Relaxed structures from a DFT study of HfBr2 adsorbed on Hf/N-terminated HfN(100)

They can include metastable forms and reference structures, such as a clean host or a free molecule. Learned potentials proposed many of the starting structures, and made any amorphous part.

A slab (Br2Hf41N40), relaxed in rev-vdW-DF2 with the first 40 atoms held:
83
Lattice="10.1277 0 0 0 10.1277 0 0 0 27.5" pbc="T T F"
N 0.01 0 6
Hf 5.074 0 6
N 3.048 1.013 6
Hf 8.112 1.013 6
Hf 1.023 2.026 6
N 6.087 2.026 6
Hf 4.061 3.038 6
N 9.125 3.038 6
N 2.035 4.051 6
Hf 7.099 4.051 6
Hf 0.01 5.064 6
N 5.074 5.064 6
Hf 3.048 6.077 6
N 8.112 6.077 6
N 1.023 7.089 6
Hf 6.087 7.089 6
N 4.061 8.102 6
Hf 9.125 8.102 6
Hf 2.035 9.115 6
N 7.099 9.115 6
Hf 0.01 0 8.265
N 5.074 0 8.265
Hf 3.048 1.013 8.265
N 8.112 1.013 8.265
N 1.023 2.026 8.265
Hf 6.087 2.026 8.265
N 4.061 3.038 8.265
Hf 9.125 3.038 8.265
Hf 2.035 4.051 8.265
N 7.099 4.051 8.265
N 0.01 5.064 8.265
Hf 5.074 5.064 8.265
N 3.048 6.077 8.265
Hf 8.112 6.077 8.265
Hf 1.023 7.089 8.265
N 6.087 7.089 8.265
Hf 4.061 8.102 8.265
N 9.125 8.102 8.265
N 2.035 9.115 8.265
Hf 7.099 9.115 8.265
Hf 8.113 1.013 10.52
Hf 1.031 2.036 10.518
Hf 4.054 3.062 10.523
Hf 7.084 4.058 10.522
Hf 0.037 5.069 10.52
Hf 6.06 7.084 10.52
Hf 9.141 8.096 10.522
Hf 2.043 9.092 10.523
Hf 5.066 10.117 10.518
N 0.016 0.003 10.556
N 3.049 1.013 10.565
N 6.082 2.023 10.556
N 9.125 3.045 10.559
N 2.04 4.052 10.573
N 5.071 5.067 10.554
Hf 3.049 6.077 10.644
N 8.113 6.077 10.558
N 1.026 7.086 10.554
N 4.058 8.101 10.573
N 7.1 9.109 10.559
Hf 0.007 0.008 12.7
Hf 3.049 1.013 12.707
Hf 6.091 2.018 12.7
Hf 9.114 3.031 12.701
Hf 8.113 6.077 12.695
Hf 7.112 9.123 12.701
N 8.113 1.013 12.845
N 4.071 3.005 12.793
Hf 2.014 4.009 12.822
N 7.13 4.036 12.808
Hf 5.123 5.038 12.798
N 10.106 5.049 12.788
N 3.049 6.077 12.825
Hf 0.975 7.116 12.798
N 6.119 7.105 12.788
Hf 4.083 8.145 12.822
N 9.095 8.118 12.808
N 2.027 9.149 12.793
N 5.079 0.01 12.856
N 1.019 2.017 12.855
Hf 3.049 6.078 14.908
Br 5.28 4.972 15.631
Br 0.818 7.185 15.629

A slab (Br2Hf41N40), relaxed in rev-vdW-DF2 with the first 40 atoms held:
83
Lattice="10.1277 0 0 0 10.1277 0 0 0 27.5" pbc="T T F"
N 0.01 0 6
Hf 5.074 0 6
N 3.048 1.013 6
Hf 8.112 1.013 6
Hf 1.023 2.026 6
N 6.087 2.026 6
Hf 4.061 3.038 6
N 9.125 3.038 6
N 2.035 4.051 6
Hf 7.099 4.051 6
Hf 0.01 5.064 6
N 5.074 5.064 6
Hf 3.048 6.077 6
N 8.112 6.077 6
N 1.023 7.089 6
Hf 6.087 7.089 6
N 4.061 8.102 6
Hf 9.125 8.102 6
Hf 2.035 9.115 6
N 7.099 9.115 6
Hf 0.01 0 8.265
N 5.074 0 8.265
Hf 3.048 1.013 8.265
N 8.112 1.013 8.265
N 1.023 2.026 8.265
Hf 6.087 2.026 8.265
N 4.061 3.038 8.265
Hf 9.125 3.038 8.265
Hf 2.035 4.051 8.265
N 7.099 4.051 8.265
N 0.01 5.064 8.265
Hf 5.074 5.064 8.265
N 3.048 6.077 8.265
Hf 8.112 6.077 8.265
Hf 1.023 7.089 8.265
N 6.087 7.089 8.265
Hf 4.061 8.102 8.265
N 9.125 8.102 8.265
N 2.035 9.115 8.265
Hf 7.099 9.115 8.265
Hf 8.085 1.008 10.52
Hf 1.038 2.019 10.522
Hf 4.068 3.015 10.523
Hf 7.091 4.04 10.518
Hf 0.01 5.064 10.52
Hf 3.056 6.087 10.518
Hf 6.08 7.112 10.523
Hf 9.109 8.108 10.522
Hf 2.062 9.12 10.52
N 0.01 0 10.557
Hf 5.074 0 10.644
N 3.051 1.009 10.554
N 6.082 2.024 10.573
N 9.126 3.032 10.559
N 2.041 4.053 10.556
N 5.074 5.064 10.565
N 8.107 6.074 10.556
N 1.022 7.096 10.559
N 4.065 8.103 10.573
N 7.097 9.118 10.555
Hf 0.01 0 12.695
Hf 9.136 3.046 12.701
Hf 2.031 4.059 12.7
Hf 5.074 5.064 12.707
Hf 8.116 6.069 12.7
Hf 1.011 7.082 12.701
N 5.074 0 12.824
Hf 3 1.038 12.799
N 8.144 1.028 12.788
N 0.992 2.041 12.807
Hf 6.108 2.068 12.823
N 4.052 3.072 12.792
N 0.01 5.064 12.846
N 6.095 7.056 12.792
Hf 4.04 8.06 12.822
N 9.156 8.087 12.807
N 2.004 9.1 12.788
Hf 7.148 9.089 12.799
N 7.104 4.061 12.855
N 3.044 6.067 12.855
Hf 5.073 10.126 14.908
Br 2.847 1.116 15.63
Br 7.305 9.02 15.63
